Relaxed point defects in AcPdGe3 (I4mm)

Each is one defect in a periodic cell, named by the atoms that it adds and removes. Nearby atoms may have rearranged, and its site needn't be the most stable one. Unless it was free, the lattice is the bulk crystal's, which may come from another functional.

One interstitial H atom (Ac2Ge6HPd2), relaxed in r2SCAN with the lattice free:
11
Lattice="4.7028 -4.6685 0.0595 6.9879 -7.0019 -4.8381 4.7078 4.6734 0.058" pbc="T T T"
Ac 7.094 -6.984 -4.767
Pd 9.47 -9.315 -3.285
Pd 9.435 -4.601 -3.302
Ge 4.853 -2.293 -2.367
Ge 9.111 -2.283 -2.416
Ge 7.081 -4.765 -2.265
Ge 7.095 0.168 -2.279
Ge 2.655 -2.312 -0.986
H 9.965 -2.287 -0.978
Ge 7.002 -2.256 -0.945
Ac 4.733 0.095 0.041
